Relaxed structures from a DFT study of these cases:
- MoCl5 adsorbed on a full inhibitor layer of (dimethylamino)trimethylsilane (bound by SiMe3(NMe2) + H* → SiC3H9* + C2H7N; 2.0 per nm²) on β-Si3N4(0001) with 6.0 OH and 6.0 NH per nm²
- the reaction O-H* + MoCl5 → O-MoCl4* + HCl at a full inhibitor layer of (dimethylamino)trimethylsilane (bound by SiMe3(NMe2) + H* → SiC3H9* + C2H7N; 2.0 per nm²) on β-Si3N4(0001) with 6.0 OH and 6.0 NH per nm²
- the reaction O-[C3H9Si]* + MoCl5 → O-MoCl4* + [C3H9Si]Cl at a full inhibitor layer of (dimethylamino)trimethylsilane (bound by SiMe3(NMe2) + H* → SiC3H9* + C2H7N; 2.0 per nm²) on β-Si3N4(0001) with 6.0 OH and 6.0 NH per nm²
- MoCl5 adsorbed on a full inhibitor layer of (dimethylamino)trimethylsilane (bound by SiMe3(NMe2) + H* → SiC3H9* + C2H7N; 2.0 per nm²), less one molecule per cell, on β-Si3N4(0001) with 6.0 OH and 6.0 NH per nm²
- the reaction O-H* + MoCl5 → O-MoCl4* + HCl at a full inhibitor layer of (dimethylamino)trimethylsilane (bound by SiMe3(NMe2) + H* → SiC3H9* + C2H7N; 2.0 per nm²), less one molecule per cell, on β-Si3N4(0001) with 6.0 OH and 6.0 NH per nm²
- the reaction O-[C3H9Si]* + MoCl5 → O-MoCl4* + [C3H9Si]Cl at a full inhibitor layer of (dimethylamino)trimethylsilane (bound by SiMe3(NMe2) + H* → SiC3H9* + C2H7N; 2.0 per nm²), less one molecule per cell, on β-Si3N4(0001) with 6.0 OH and 6.0 NH per nm²

They can include metastable forms and reference structures, such as a clean host or a free molecule. Learned potentials proposed many of the starting structures, and made any amorphous part.

A slab (C9Cl4H59MoN60O9Si48, net moment 1 μB), relaxed in r2SCAN+rVV10 with the first 60 atoms held:
190
Lattice="13.1581 0 0 -6.5791 11.3953 0 0 0 27.5" pbc="T T F"
H 10.907 0.976 6
H 6.859 1.361 6
H 1.971 1.461 6
H 4.328 4.775 6
H 0.28 5.159 6
H 8.55 5.26 6
H -2.251 8.573 6
H 6.859 8.958 6
H 1.971 9.058 6
H 4.546 1.866 6.36
H -0.657 2.727 6.36
H 9.269 3.005 6.359
H -2.033 5.664 6.36
H 5.922 6.525 6.36
H 2.689 6.803 6.359
H 4.546 9.463 6.36
H -0.657 10.323 6.36
H -3.89 10.602 6.359
N 8.772 0 7.197
Si 10.487 0.212 7.197
Si 7.731 1.379 7.197
Si 1.52 2.207 7.197
N -0.203 2.392 7.197
N 4.609 2.426 7.197
N 8.752 2.779 7.197
N 2.193 3.798 7.197
Si 3.908 4.011 7.197
Si 1.152 5.177 7.197
Si 8.099 6.006 7.197
N -1.97 6.225 7.197
N 6.376 6.191 7.197
N 2.173 6.577 7.197
N -4.386 7.597 7.197
Si -2.672 7.809 7.197
Si 7.731 8.975 7.197
Si 1.52 9.804 7.197
N -0.203 9.989 7.197
N 4.609 10.023 7.197
N -4.406 10.375 7.197
N 4.386 0 8.649
N 10.985 1.02 8.649
N 1.97 1.372 8.649
N 6.783 1.406 8.649
Si 5.059 1.591 8.649
Si -1.152 2.42 8.649
Si 9.251 3.586 8.649
N -2.193 3.799 8.649
N 4.406 4.818 8.649
N 0.203 5.205 8.649
N 8.549 5.171 8.649
Si -1.52 5.389 8.649
Si 5.427 6.218 8.649
Si 2.672 7.384 8.649
N 4.386 7.597 8.649
N -2.173 8.617 8.649
N 1.97 8.969 8.649
N 6.782 9.003 8.649
Si 5.059 9.188 8.649
Si -1.152 10.017 8.649
Si -3.908 11.183 8.649
N 8.774 0.002 10.118
Si 10.494 0.206 10.109
Si 7.743 1.391 10.091
Si 1.506 2.211 10.094
N -0.223 2.389 10.1
N 4.617 2.41 10.096
N 8.768 2.789 10.096
N 2.192 3.8 10.116
Si 3.913 3.999 10.114
Si 1.159 5.189 10.098
Si 8.08 6.006 10.094
N -1.96 6.208 10.104
N 6.354 6.189 10.103
N 2.181 6.594 10.096
N 8.768 7.594 10.109
Si -2.672 7.791 10.098
Si 7.739 8.984 10.095
Si 1.513 9.809 10.096
N -0.215 9.975 10.103
N 4.617 10.016 10.101
N -4.394 10.382 10.089
N 1.967 1.375 11.531
N 6.799 1.414 11.536
Si 5.079 1.563 11.543
N 0.224 5.214 11.549
N 8.539 5.18 11.538
N 6.799 9.029 11.545
Si -3.908 11.195 11.543
N 10.977 1.005 11.576
Si -1.157 2.405 11.57
Si 9.246 3.609 11.554
N 4.408 4.784 11.585
Si -1.493 5.388 11.572
Si 5.404 6.2 11.568
Si 2.677 7.4 11.554
N 4.389 7.608 11.637
N -2.186 8.588 11.558
N 1.978 8.988 11.559
Si 5.084 9.191 11.56
Si -1.168 9.978 11.56
N -2.187 11.373 11.639
N -2.191 3.8 11.673
N -0.133 2.398 12.931
N 4.562 2.39 12.947
N 8.739 2.73 12.949
N 6.404 6.191 12.933
N 2.189 6.525 12.921
N -0.162 9.967 12.946
N -4.391 10.324 12.943
Si 7.719 1.348 13.001
Si 1.552 2.213 12.994
Si 1.183 5.157 13.003
Si 8.079 6.009 12.996
N -2.001 6.255 12.983
Si -2.71 7.817 13.018
Si 7.729 8.951 13.006
Si 1.513 9.835 12.977
N 4.589 10.063 12.973
Si 10.482 0.238 13.054
N 2.213 3.787 13.145
Si 3.926 3.981 13.056
N 8.75 7.578 13.113
N 2.194 11.388 13.144
H 4.092 1.757 13.592
H 9.493 2.692 13.628
H -2.458 5.63 13.646
H -3.618 10.244 13.6
H -0.523 2.887 13.728
H 2.799 6.665 13.723
H 4.31 9.397 13.69
H 5.937 6.422 13.803
H -0.608 10.336 13.778
H 1.858 0.418 14.191
H 6.001 1.926 14.202
H 8.342 4.232 14.223
H -0.484 5.84 14.223
O 6.761 1.33 14.314
O 2.069 1.363 14.299
O 0.25 5.212 14.334
O 8.556 5.175 14.319
O -2.323 8.691 14.331
H 6.135 9.693 14.313
O 10.889 1.052 14.391
H -2 3.936 14.392
O 4.471 4.622 14.445
O 1.921 9.017 14.415
O 6.824 9.016 14.358
Cl 4.234 7.516 15.281
C -2.066 3.713 15.457
H 4.256 1.708 15.789
Si 11.024 1.882 15.826
H 10.208 4.223 15.838
H -1.183 4.155 15.92
H -0.271 7.644 15.993
Si -2.554 8.572 15.985
H 0.303 1.862 16.076
Si 4.332 4.196 16.062
H 2 5.14 16.142
H 8.922 6.751 16.102
Mo 2.542 8.912 16.106
H 2.044 3.386 16.201
H 8.121 8.322 16.16
H -1.687 10.896 16.16
H 8.603 1.878 16.284
H 5.876 2.209 16.325
H -3.449 10.844 16.293
C 4.81 2.426 16.394
H 6.402 5.487 16.489
H -1.442 6.443 16.527
C -4.153 7.771 16.481
H 12.827 0.327 16.639
C -0.523 1.399 16.623
C 2.541 4.293 16.558
C -1.166 7.499 16.599
C -2.524 10.333 16.577
C 9.503 1.744 16.893
Cl 0.932 10.354 16.904
Cl 4.207 10.107 17.005
C 5.513 5.231 17.073
H 4.512 2.234 17.432
H 9.377 0.83 17.464
H 5.088 6.159 17.452
H 9.542 2.58 17.598
H 2.443 4.321 17.646
H -4.164 7.719 17.576
H -0.903 7.703 17.638
H -0.483 1.766 17.652
Cl 2.017 7.383 17.651
H -2.444 10.393 17.665
H 5.845 4.637 17.929

A slab (C9H60N60O9Si48), relaxed in r2SCAN+rVV10 with the first 60 atoms held:
186
Lattice="13.1581 0 0 -6.5791 11.3953 0 0 0 25" pbc="T T F"
H 10.907 0.976 6
H 6.859 1.361 6
H 1.971 1.461 6
H 4.328 4.775 6
H 0.28 5.159 6
H 8.55 5.26 6
H -2.251 8.573 6
H 6.859 8.958 6
H 1.971 9.058 6
H 4.546 1.866 6.36
H -0.657 2.727 6.36
H 9.269 3.005 6.359
H -2.033 5.664 6.36
H 5.922 6.525 6.36
H 2.689 6.803 6.359
H 4.546 9.463 6.36
H -0.657 10.323 6.36
H -3.89 10.602 6.359
N 8.772 0 7.197
Si 10.487 0.212 7.197
Si 7.731 1.379 7.197
Si 1.52 2.207 7.197
N -0.203 2.392 7.197
N 4.609 2.426 7.197
N 8.752 2.779 7.197
N 2.193 3.798 7.197
Si 3.908 4.011 7.197
Si 1.152 5.177 7.197
Si 8.099 6.006 7.197
N -1.97 6.225 7.197
N 6.376 6.191 7.197
N 2.173 6.577 7.197
N -4.386 7.597 7.197
Si -2.672 7.809 7.197
Si 7.731 8.975 7.197
Si 1.52 9.804 7.197
N -0.203 9.989 7.197
N 4.609 10.023 7.197
N -4.406 10.375 7.197
N 4.386 0 8.649
N 10.985 1.02 8.649
N 1.97 1.372 8.649
N 6.783 1.406 8.649
Si 5.059 1.591 8.649
Si -1.152 2.42 8.649
Si 9.251 3.586 8.649
N -2.193 3.799 8.649
N 4.406 4.818 8.649
N 0.203 5.205 8.649
N 8.549 5.171 8.649
Si -1.52 5.389 8.649
Si 5.427 6.218 8.649
Si 2.672 7.384 8.649
N 4.386 7.597 8.649
N -2.173 8.617 8.649
N 1.97 8.969 8.649
N 6.782 9.003 8.649
Si 5.059 9.188 8.649
Si -1.152 10.017 8.649
Si -3.908 11.183 8.649
N 8.766 0 10.115
Si 10.486 0.203 10.1
Si 7.736 1.389 10.098
Si 1.508 2.209 10.095
N -0.218 2.392 10.098
N 4.613 2.41 10.103
N 8.761 2.789 10.093
N 2.191 3.8 10.122
Si 3.91 3.999 10.101
Si 1.16 5.191 10.098
Si 8.092 6.007 10.091
N -1.958 6.211 10.104
N 6.365 6.19 10.099
N 2.186 6.588 10.096
N -4.383 7.596 10.116
Si -2.665 7.797 10.101
Si 7.738 8.981 10.097
Si 1.507 9.805 10.097
N -0.221 9.988 10.099
N 4.622 10.014 10.103
N -4.398 10.385 10.098
N 10.951 1.026 11.543
N 1.976 1.383 11.539
N 6.793 1.429 11.548
N 8.573 5.181 11.528
N 1.977 8.981 11.537
N 6.799 8.989 11.55
Si 5.074 1.579 11.566
Si -1.161 2.399 11.561
Si 9.254 3.595 11.55
N 4.399 4.801 11.559
N 0.22 5.226 11.55
Si -1.499 5.382 11.567
Si 5.419 6.205 11.559
Si 2.674 7.405 11.555
N -2.177 8.598 11.557
Si 5.078 9.19 11.572
Si -1.152 9.997 11.57
Si -3.917 11.193 11.559
N -2.188 3.797 11.665
N 4.39 7.596 11.655
N -2.197 11.386 11.675
N -0.139 2.388 12.92
N 6.442 6.17 12.921
N -0.122 9.992 12.92
N 4.616 10.095 12.943
Si 10.485 0.238 13.016
Si 7.722 1.341 13.015
Si 1.537 2.209 13.001
N 4.573 2.445 12.986
N 8.745 2.735 12.961
Si 3.894 4.024 13.016
Si 1.146 5.142 13.016
Si 8.123 5.994 12.988
N -1.995 6.244 12.991
N 2.176 6.522 12.954
Si -2.675 7.824 13.019
Si 7.718 8.923 13.009
Si 1.565 9.809 13.01
N -4.431 10.317 12.962
N 8.782 7.573 13.146
N 8.783 0.001 13.153
N 2.198 3.789 13.161
H 4.076 1.817 13.618
H 9.531 2.633 13.601
H -2.488 5.616 13.626
H 2.946 6.464 13.617
H -3.661 10.246 13.625
H -0.598 2.684 13.772
H 5.924 6.101 13.788
H 4.64 9.556 13.8
H -0.568 10.319 13.767
H 1.826 0.424 14.216
H 5.991 1.958 14.164
H 8.436 4.197 14.166
H -0.577 5.766 14.169
H 1.841 8.012 14.185
O 10.937 1.142 14.29
O 2.056 1.366 14.312
O 6.747 1.362 14.326
O 4.377 4.906 14.303
O 0.174 5.164 14.329
O 8.602 5.15 14.312
O -2.217 8.717 14.296
O 2.04 8.955 14.321
O 6.764 8.945 14.355
H 6.916 8.183 14.921
Si 10.946 1.093 15.951
Si 4.33 4.886 15.967
Si -2.203 8.727 15.957
H 0.227 1.534 16.14
H 3.663 2.516 16.137
H -0.689 3.042 16.149
H 6.723 5.595 16.077
H 0.263 8.915 16.135
H -4.585 9.475 16.136
H 3.523 10.166 16.108
H 5.296 10.212 16.118
H -0.484 10.511 16.141
H 8.506 1.513 16.17
H 1.864 5.152 16.181
H -3.269 6.491 16.153
H 2.682 6.719 16.207
H 5.603 6.976 16.217
H -3.468 10.839 16.19
H 5.424 2.676 16.29
H 9.423 3.025 16.254
H -1.51 6.372 16.312
C -0.688 2.006 16.504
C 2.75 5.679 16.542
C 5.778 5.934 16.508
C -0.595 9.482 16.502
C -3.616 9.806 16.519
C 4.394 10.707 16.49
C 9.419 1.972 16.556
C 4.466 3.127 16.559
C -2.383 6.978 16.572
H -0.638 2.041 17.596
H 9.37 1.952 17.648
H 4.375 3.081 17.647
H 2.714 5.692 17.635
H 5.885 5.925 17.596
H -0.538 9.514 17.593
H -3.679 9.825 17.61
H 4.39 10.624 17.58
H -2.476 6.957 17.661

A slab (C9Cl5H60MoN60O9Si48, net moment 1 μB), relaxed in r2SCAN+rVV10 with the first 60 atoms held:
192
Lattice="13.1581 0 0 -6.5791 11.3953 0 0 0 27.5" pbc="T T F"
H 10.907 0.976 6
H 6.859 1.361 6
H 1.971 1.461 6
H 4.328 4.775 6
H 0.28 5.159 6
H 8.55 5.26 6
H -2.251 8.573 6
H 6.859 8.958 6
H 1.971 9.058 6
H 4.546 1.866 6.36
H -0.657 2.727 6.36
H 9.269 3.005 6.359
H -2.033 5.664 6.36
H 5.922 6.525 6.36
H 2.689 6.803 6.359
H 4.546 9.463 6.36
H -0.657 10.323 6.36
H -3.89 10.602 6.359
N 8.772 0 7.197
Si 10.487 0.212 7.197
Si 7.731 1.379 7.197
Si 1.52 2.207 7.197
N -0.203 2.392 7.197
N 4.609 2.426 7.197
N 8.752 2.779 7.197
N 2.193 3.798 7.197
Si 3.908 4.011 7.197
Si 1.152 5.177 7.197
Si 8.099 6.006 7.197
N -1.97 6.225 7.197
N 6.376 6.191 7.197
N 2.173 6.577 7.197
N -4.386 7.597 7.197
Si -2.672 7.809 7.197
Si 7.731 8.975 7.197
Si 1.52 9.804 7.197
N -0.203 9.989 7.197
N 4.609 10.023 7.197
N -4.406 10.375 7.197
N 4.386 0 8.649
N 10.985 1.02 8.649
N 1.97 1.372 8.649
N 6.783 1.406 8.649
Si 5.059 1.591 8.649
Si -1.152 2.42 8.649
Si 9.251 3.586 8.649
N -2.193 3.799 8.649
N 4.406 4.818 8.649
N 0.203 5.205 8.649
N 8.549 5.171 8.649
Si -1.52 5.389 8.649
Si 5.427 6.218 8.649
Si 2.672 7.384 8.649
N 4.386 7.597 8.649
N -2.173 8.617 8.649
N 1.97 8.969 8.649
N 6.782 9.003 8.649
Si 5.059 9.188 8.649
Si -1.152 10.017 8.649
Si -3.908 11.183 8.649
Si 10.485 0.202 10.099
Si 7.737 1.389 10.098
Si 1.508 2.21 10.093
N -0.218 2.392 10.097
N 4.616 2.409 10.104
N 8.76 2.791 10.094
N 2.192 3.8 10.114
Si 3.912 3.998 10.102
Si 1.163 5.191 10.097
Si 8.088 6.007 10.093
N -1.958 6.21 10.105
N 6.362 6.191 10.098
N 2.186 6.591 10.098
N -4.384 7.597 10.117
Si -2.664 7.795 10.098
Si 7.738 8.983 10.099
Si 1.506 9.804 10.098
N -0.222 9.987 10.101
N 4.619 10.012 10.102
N -4.394 10.383 10.097
N 2.186 11.394 10.115
N 10.953 1.022 11.542
N 1.98 1.382 11.531
N 0.225 5.226 11.549
N 8.56 5.181 11.532
N 1.96 8.977 11.543
N 6.797 1.427 11.55
Si 5.078 1.583 11.568
Si -1.162 2.398 11.56
Si 9.252 3.599 11.552
N 4.404 4.798 11.557
Si -1.491 5.377 11.564
Si 5.417 6.202 11.56
Si 2.67 7.405 11.561
N -2.169 8.595 11.558
N 6.797 9.005 11.552
Si 5.074 9.191 11.573
Si -1.151 9.999 11.573
Si -3.91 11.198 11.554
N -2.189 3.797 11.662
N 4.389 7.596 11.662
N -2.19 11.388 11.67
N -0.136 2.387 12.914
N 6.441 6.177 12.921
N -0.143 9.982 12.948
N 4.603 10.09 12.944
Si 10.482 0.238 13.015
Si 7.728 1.352 13.016
Si 1.542 2.211 12.993
N 4.581 2.442 12.988
N 8.748 2.74 12.96
Si 3.903 4.022 13.022
Si 1.154 5.135 13.014
Si 8.119 5.996 12.994
N -1.985 6.241 12.986
N 2.173 6.525 12.962
Si -2.682 7.803 12.998
Si 7.72 8.94 13.005
Si 1.557 9.812 13.015
N -4.411 10.318 12.956
N 2.205 3.786 13.135
N -4.377 7.582 13.125
N 8.777 0.003 13.15
H 4.084 1.813 13.621
H 9.526 2.651 13.611
H -2.462 5.613 13.634
H 2.947 6.459 13.619
H -3.645 10.275 13.625
H -0.552 10.469 13.74
H -0.596 2.657 13.773
H 5.955 6.394 13.78
H 4.565 9.533 13.79
H 1.847 0.435 14.217
H 6.01 1.96 14.196
H 8.437 4.225 14.218
H 1.85 8.029 14.208
O 10.942 1.15 14.279
O 2.065 1.378 14.302
O 6.763 1.357 14.333
O 4.363 4.9 14.308
O 0.203 5.128 14.344
O 8.633 5.175 14.315
H -0.52 5.769 14.252
O 6.753 8.942 14.338
O 2.056 8.972 14.324
O -2.286 8.652 14.354
H 7.181 8.517 15.089
Si 10.945 1.144 15.943
Cl -2.275 11.041 15.927
Si 4.338 4.933 15.974
H 5.072 7.314 15.964
H 8.616 2.034 16.078
H -0.381 2.815 16.146
H 9.825 3.329 16.143
H 3.318 7.207 16.086
H 4.924 10.156 16.107
H 3.171 10.365 16.144
H 0.261 1.175 16.183
H 1.924 4.459 16.234
H 6.799 4.703 16.188
H 2.857 2.968 16.276
H 6.014 3.126 16.309
Cl -0.181 7.814 16.292
Mo -2.163 8.812 16.254
C 4.253 6.744 16.417
C -0.57 1.801 16.513
C 9.595 2.312 16.477
Cl -4.054 7.622 16.486
C 4.116 10.782 16.502
C 2.853 4.012 16.6
C 5.925 4.181 16.587
H 7.609 0.227 17.32
H 4.317 6.887 17.499
H -0.542 1.846 17.605
H 9.509 2.348 17.566
H 4.142 10.691 17.59
H 2.828 4.024 17.693
H 5.975 4.232 17.678
H 6.08 0.096 18.198
C 7.114 0.436 18.273
H 7.102 1.518 18.415
H 2.353 9.086 18.402
Cl -2.119 9.166 18.539
H 0.78 8.654 19.089
C 1.717 9.178 19.288
H 10.237 0.534 19.407
Si 1.387 10.966 19.681
H 2.214 8.677 20.121
C 9.509 0.465 20.218
H 9.269 1.481 20.54
H 3.407 11.349 21.056
Cl 0.091 11.011 21.309

A slab (C6Cl4H51MoN60O9Si47, net moment 1 μB), relaxed in r2SCAN+rVV10 with the first 60 atoms held:
178
Lattice="13.1581 0 0 -6.5791 11.3953 0 0 0 27.5" pbc="T T F"
H 10.907 0.976 6
H 6.859 1.361 6
H 1.971 1.461 6
H 4.328 4.775 6
H 0.28 5.159 6
H 8.55 5.26 6
H -2.251 8.573 6
H 6.859 8.958 6
H 1.971 9.058 6
H 4.546 1.866 6.36
H -0.657 2.727 6.36
H 9.269 3.005 6.359
H -2.033 5.664 6.36
H 5.922 6.525 6.36
H 2.689 6.803 6.359
H 4.546 9.463 6.36
H -0.657 10.323 6.36
H -3.89 10.602 6.359
N 8.772 0 7.197
Si 10.487 0.212 7.197
Si 7.731 1.379 7.197
Si 1.52 2.207 7.197
N -0.203 2.392 7.197
N 4.609 2.426 7.197
N 8.752 2.779 7.197
N 2.193 3.798 7.197
Si 3.908 4.011 7.197
Si 1.152 5.177 7.197
Si 8.099 6.006 7.197
N -1.97 6.225 7.197
N 6.376 6.191 7.197
N 2.173 6.577 7.197
N -4.386 7.597 7.197
Si -2.672 7.809 7.197
Si 7.731 8.975 7.197
Si 1.52 9.804 7.197
N -0.203 9.989 7.197
N 4.609 10.023 7.197
N -4.406 10.375 7.197
N 4.386 0 8.649
N 10.985 1.02 8.649
N 1.97 1.372 8.649
N 6.783 1.406 8.649
Si 5.059 1.591 8.649
Si -1.152 2.42 8.649
Si 9.251 3.586 8.649
N -2.193 3.799 8.649
N 4.406 4.818 8.649
N 0.203 5.205 8.649
N 8.549 5.171 8.649
Si -1.52 5.389 8.649
Si 5.427 6.218 8.649
Si 2.672 7.384 8.649
N 4.386 7.597 8.649
N -2.173 8.617 8.649
N 1.97 8.969 8.649
N 6.782 9.003 8.649
Si 5.059 9.188 8.649
Si -1.152 10.017 8.649
Si -3.908 11.183 8.649
Si 10.485 0.202 10.099
Si 7.738 1.389 10.096
Si 1.508 2.21 10.094
N -0.218 2.392 10.098
N 4.615 2.409 10.103
N 8.761 2.791 10.095
N 2.192 3.8 10.114
Si 3.911 3.998 10.101
Si 1.163 5.191 10.096
Si 8.088 6.006 10.094
N -1.959 6.21 10.104
N 6.362 6.19 10.098
N 2.187 6.59 10.098
N -4.384 7.596 10.119
Si -2.665 7.795 10.098
Si 7.738 8.984 10.098
Si 1.506 9.803 10.099
N -0.222 9.985 10.101
N 4.618 10.012 10.103
N -4.393 10.383 10.097
N 2.187 11.393 10.113
N 10.949 1.025 11.543
N 1.979 1.382 11.533
N 6.797 1.427 11.546
N 0.223 5.224 11.547
N 8.557 5.181 11.536
N 1.962 8.976 11.543
Si 5.079 1.583 11.566
Si -1.162 2.397 11.561
Si 9.252 3.599 11.553
N 4.403 4.798 11.556
Si -1.492 5.378 11.564
Si 5.416 6.202 11.56
Si 2.67 7.404 11.562
N -2.171 8.596 11.558
N 6.798 9.004 11.552
Si 5.074 9.191 11.574
Si -1.15 9.998 11.573
Si -3.909 11.199 11.554
N -2.19 3.798 11.663
N 4.389 7.596 11.662
N -2.189 11.387 11.67
N -0.139 2.38 12.917
N 6.439 6.183 12.922
N -0.143 9.977 12.949
N 4.607 10.093 12.943
Si 10.48 0.237 13.016
Si 7.727 1.349 13.011
Si 1.54 2.209 12.996
N 4.58 2.441 12.984
N 8.747 2.74 12.962
Si 3.901 4.02 13.019
Si 1.151 5.132 13.012
Si 8.116 5.997 12.999
N -1.988 6.242 12.985
N 2.171 6.523 12.962
Si -2.683 7.804 12.998
Si 7.721 8.943 13.003
Si 1.558 9.809 13.017
N -4.408 10.32 12.956
N 8.775 0.001 13.144
N 2.203 3.784 13.134
N -4.378 7.583 13.133
H 4.091 1.812 13.622
H 9.528 2.642 13.608
H -2.462 5.614 13.635
H 2.944 6.455 13.62
H -3.639 10.272 13.622
H -0.55 10.47 13.737
H -0.598 2.652 13.776
H 5.958 6.432 13.775
H 4.611 9.55 13.798
H 1.844 0.44 14.233
H 6.018 1.969 14.199
H 8.444 4.219 14.199
H -0.526 5.766 14.243
H 1.845 8.034 14.23
O 10.928 1.143 14.288
O 6.758 1.349 14.322
O 2.061 1.384 14.313
O 4.365 4.892 14.307
O 0.192 5.119 14.333
O 8.624 5.171 14.32
O 2.061 8.976 14.329
O 6.745 8.951 14.328
O -2.292 8.661 14.354
H 7.155 8.529 15.09
H 4.19 7.393 15.932
Cl -2.143 11.06 15.923
Si 10.928 1.11 15.954
Si 4.388 4.902 15.971
H -0.644 3.016 16.141
H 6.671 3.952 16.1
H 5.869 6.872 16.139
H 3.435 10.211 16.13
H 5.206 10.198 16.136
H 0.219 1.479 16.151
H 8.496 1.601 16.157
H 9.458 3.087 16.223
Cl -0.219 7.706 16.244
Mo -2.139 8.83 16.25
H 2.458 3.401 16.301
H 1.923 5.073 16.26
H 5.464 2.689 16.367
C 4.834 6.657 16.423
C -0.683 1.984 16.504
C 9.423 2.038 16.537
Cl -4.081 7.745 16.541
C 4.323 10.729 16.504
C 5.707 3.735 16.567
C 2.718 4.415 16.619
H 4.757 6.822 17.5
H -0.636 2.027 17.596
H 9.37 2.037 17.629
H 5.837 3.831 17.649
H 4.32 10.653 17.595
H 2.709 4.436 17.712
Cl -1.963 9.197 18.528

A slab (C6Cl5H52MoN60O9Si47, net moment 1 μB), relaxed in r2SCAN+rVV10 with the first 60 atoms held:
180
Lattice="13.1581 0 0 -6.5791 11.3953 0 0 0 27.5" pbc="T T F"
H 10.907 0.976 6
H 6.859 1.361 6
H 1.971 1.461 6
H 4.328 4.775 6
H 0.28 5.159 6
H 8.55 5.26 6
H -2.251 8.573 6
H 6.859 8.958 6
H 1.971 9.058 6
H 4.546 1.866 6.36
H -0.657 2.727 6.36
H 9.269 3.005 6.359
H -2.033 5.664 6.36
H 5.922 6.525 6.36
H 2.689 6.803 6.359
H 4.546 9.463 6.36
H -0.657 10.323 6.36
H -3.89 10.602 6.359
N 8.772 0 7.197
Si 10.487 0.212 7.197
Si 7.731 1.379 7.197
Si 1.52 2.207 7.197
N -0.203 2.392 7.197
N 4.609 2.426 7.197
N 8.752 2.779 7.197
N 2.193 3.798 7.197
Si 3.908 4.011 7.197
Si 1.152 5.177 7.197
Si 8.099 6.006 7.197
N -1.97 6.225 7.197
N 6.376 6.191 7.197
N 2.173 6.577 7.197
N -4.386 7.597 7.197
Si -2.672 7.809 7.197
Si 7.731 8.975 7.197
Si 1.52 9.804 7.197
N -0.203 9.989 7.197
N 4.609 10.023 7.197
N -4.406 10.375 7.197
N 4.386 0 8.649
N 10.985 1.02 8.649
N 1.97 1.372 8.649
N 6.783 1.406 8.649
Si 5.059 1.591 8.649
Si -1.152 2.42 8.649
Si 9.251 3.586 8.649
N -2.193 3.799 8.649
N 4.406 4.818 8.649
N 0.203 5.205 8.649
N 8.549 5.171 8.649
Si -1.52 5.389 8.649
Si 5.427 6.218 8.649
Si 2.672 7.384 8.649
N 4.386 7.597 8.649
N -2.173 8.617 8.649
N 1.97 8.969 8.649
N 6.782 9.003 8.649
Si 5.059 9.188 8.649
Si -1.152 10.017 8.649
Si -3.908 11.183 8.649
Si 10.491 0.202 10.102
Si 7.741 1.382 10.097
Si 1.508 2.213 10.102
N -0.219 2.4 10.098
N 4.622 2.417 10.098
N 8.755 2.792 10.099
N 2.195 3.806 10.127
Si 3.914 3.998 10.1
Si 1.155 5.193 10.103
Si 8.09 6.008 10.098
N -1.965 6.208 10.101
N 6.359 6.189 10.104
N 2.189 6.587 10.098
N 8.771 7.595 10.101
Si -2.668 7.796 10.102
Si 7.738 8.984 10.092
Si 1.508 9.805 10.096
N -0.218 9.978 10.098
N 4.615 10.01 10.097
N -4.403 10.391 10.098
N 2.196 11.392 10.101
N 10.983 1.007 11.55
N 1.991 1.408 11.545
N 6.8 1.375 11.536
Si 5.09 1.566 11.549
N 1.977 8.977 11.534
N 6.783 8.976 11.525
Si -1.166 2.41 11.566
Si 9.224 3.594 11.575
N 4.411 4.803 11.563
N 0.216 5.226 11.553
N 8.519 5.18 11.553
Si -1.512 5.385 11.573
Si 5.412 6.213 11.558
Si 2.664 7.402 11.561
N -2.192 8.6 11.552
Si 5.074 9.191 11.561
Si -1.165 9.99 11.566
Si -3.91 11.21 11.558
N -2.19 11.386 11.629
N 10.948 3.799 11.667
N 4.387 7.597 11.673
N -0.129 2.421 12.914
N 4.591 2.445 12.926
N 8.685 2.721 12.944
N -0.145 9.962 12.927
N -4.455 10.353 12.917
Si 10.469 0.24 13.019
Si 7.711 1.321 13.015
Si 1.548 2.211 13.016
Si 3.903 3.981 13
Si 1.138 5.15 13.028
Si 8.122 6.014 13.014
N 6.38 6.179 13.027
N -2.033 6.258 12.971
N 2.169 6.525 12.957
Si -2.711 7.847 13.023
Si 7.726 8.981 12.986
Si 1.537 9.802 13.002
N 4.581 10.055 12.973
N 8.74 7.606 13.091
N 2.198 11.373 13.103
N 2.216 3.809 13.199
H -2.471 5.63 13.644
H 6.146 6.995 13.604
H 4.107 9.429 13.625
H 2.884 6.531 13.68
H 4.566 1.875 13.763
H -0.596 2.699 13.768
H 9.255 2.912 13.759
H -0.62 10.188 13.792
H -4.211 10.792 13.798
H 5.431 5.294 13.919
H -0.597 5.774 14.177
H 6.025 9.597 14.191
O 10.938 1.101 14.3
O 6.756 1.248 14.338
O 1.975 1.324 14.322
O 4.585 4.813 14.302
O 0.147 5.162 14.32
O 8.723 5.231 14.31
H 1.796 8.069 14.337
O -2.224 8.678 14.315
O 6.745 8.948 14.288
O 2.066 8.998 14.33
H 6.596 2.07 14.822
H 8.107 4.789 14.919
H 2.399 1.831 15.032
H 0.202 0.529 15.993
Si 10.97 1.16 15.962
H -1.144 3.429 15.982
H 10.252 3.535 15.976
Si -2.242 8.724 15.976
H 0.134 9.444 16.144
H -0.944 10.84 16.081
H -2.799 6.325 16.225
Cl 5.561 6.865 16.212
H -4.715 8.832 16.21
H -4.014 10.451 16.171
H 8.515 0.938 16.293
Cl 3.928 2.544 16.327
Cl 6.81 3.844 16.269
H -1.047 6.569 16.338
H 2.728 10.764 16.327
C 11.101 2.972 16.377
Cl 2.461 5.544 16.364
H 5.771 10.537 16.408
C 12.467 0.221 16.543
Mo 4.609 4.797 16.488
C -3.865 9.433 16.543
C -0.833 9.828 16.481
C 9.409 0.413 16.637
C -2.019 6.987 16.613
H 11.104 3.128 17.459
H 12.648 0.394 17.607
H -3.898 9.482 17.635
H -0.788 9.918 17.57
H 9.414 0.438 17.73
H -2.084 6.962 17.704
Cl 4.676 4.82 18.722
